Relaxed structures: SrHfO3/KTa0.25Nb0.75O3 on PbHfO3(001)

Each layer is strained to the substrate's lattice, and an alloy is one ordered cell. In a superlattice, the layers' middles were held while the interfaces relaxed.

A superlattice of the two layers (Hf13K11Nb8O72Sr13Ta3), relaxed in r2SCAN:
120
Lattice="5.814 0 0 0 5.814 0 0 0.0013 48.1969" pbc="T T T"
O 4.398 1.42 0.002
K 2.84 0.013 1.995
O 2.891 2.906 2.032
K 5.729 2.92 1.999
O 0.094 5.808 1.957
O 4.395 1.411 3.94
O 4.394 4.408 3.942
Nb 5.611 0.002 3.966
O 1.471 1.488 3.988
Nb 2.678 2.909 3.957
O 1.472 4.33 3.989
O 0.013 0.001 5.932
O 2.953 2.907 5.95
K 2.854 0.001 5.962
K 5.75 2.908 5.961
Ta 0 0 7.909
O 1.449 1.45 7.909
O 4.365 1.45 7.909
Nb 2.907 2.907 7.909
O 1.449 4.365 7.909
O 4.365 4.365 7.909
O 0 0.001 9.888
K 2.907 0 9.889
K 0 2.908 9.889
O 2.907 2.908 9.883
Nb 0 0.001 11.863
O 1.455 1.456 11.863
O 4.359 1.456 11.863
Nb 2.907 2.908 11.863
O 1.455 4.36 11.863
O 4.359 4.36 11.863
O 0 0.001 13.838
K 2.907 0.001 13.837
K 0 2.908 13.837
O 2.907 2.908 13.844
Ta 0.185 0.001 15.816
O 1.421 1.416 15.811
O 4.337 1.488 15.83
Nb 3.099 2.909 15.82
O 4.337 4.329 15.827
O 1.422 4.4 15.807
K 3.004 0.004 17.76
K 0.12 2.91 17.784
O 2.814 2.914 17.776
O 5.794 5.808 17.797
O 4.331 1.482 19.697
O 4.312 4.36 19.727
Nb 0.189 0.005 19.775
O 1.459 1.392 19.85
Nb 3.123 2.916 19.759
O 1.454 4.423 19.861
O 5.575 0.008 21.67
O 3.013 2.853 21.682
Sr 3.004 0.07 21.79
K 0.073 2.933 21.774
O 1.695 4.574 23.549
O 1.37 1.564 23.658
Hf 2.907 2.905 23.801
Hf 0.06 5.795 23.792
O 4.241 1.306 23.976
O 4.519 4.231 24.023
O 0.367 0.037 25.818
Sr 5.8 2.776 25.789
O 2.543 3.014 25.818
Sr 2.94 5.701 25.768
O 4.188 1.276 27.546
O 4.553 4.172 27.576
Hf 5.812 0 27.855
Hf 2.92 2.916 27.855
O 1.284 1.629 28.126
O 1.632 4.535 28.155
Sr 2.876 0.149 29.881
O 3.318 2.813 29.889
Sr 0.035 3.052 29.875
O 5.405 5.736 29.889
O 1.282 1.628 31.621
O 1.625 4.535 31.621
Hf 0 0.001 31.922
Hf 2.907 2.908 31.922
O 4.189 1.282 32.222
O 4.532 4.189 32.222
O 0.411 0.087 33.956
Sr 5.783 2.764 33.956
O 2.496 2.994 33.956
Sr 2.939 5.671 33.956
O 4.189 1.282 35.689
O 4.532 4.189 35.689
Hf 0 0.001 35.99
Hf 2.907 2.908 35.99
O 1.282 1.628 36.291
O 1.625 4.535 36.291
Sr 2.876 0.146 38.025
O 3.318 2.822 38.025
Sr 0.032 3.053 38.025
O 5.403 5.729 38.025
O 1.282 1.626 39.765
O 1.625 4.534 39.761
Hf 5.811 0.001 40.055
Hf 2.91 2.908 40.055
O 4.187 1.28 40.359
O 4.535 4.187 40.358
O 0.392 0.082 42.094
Sr 5.786 2.761 42.105
O 2.513 2.999 42.089
Sr 2.934 5.667 42.102
O 4.157 1.249 43.88
O 4.562 4.161 43.896
Hf 2.885 2.899 44.122
Hf 0.018 5.808 44.121
O 1.225 1.679 44.372
O 1.672 4.584 44.383
Sr 2.906 0.082 46.205
O 3.198 2.839 46.155
Sr 5.781 2.978 46.204
O 5.549 5.788 46.185
O 1.415 4.403 47.947
O 1.406 1.425 47.956
Ta 5.766 0.031 48.19
Hf 2.888 2.944 48.181
O 4.386 4.409 48.182
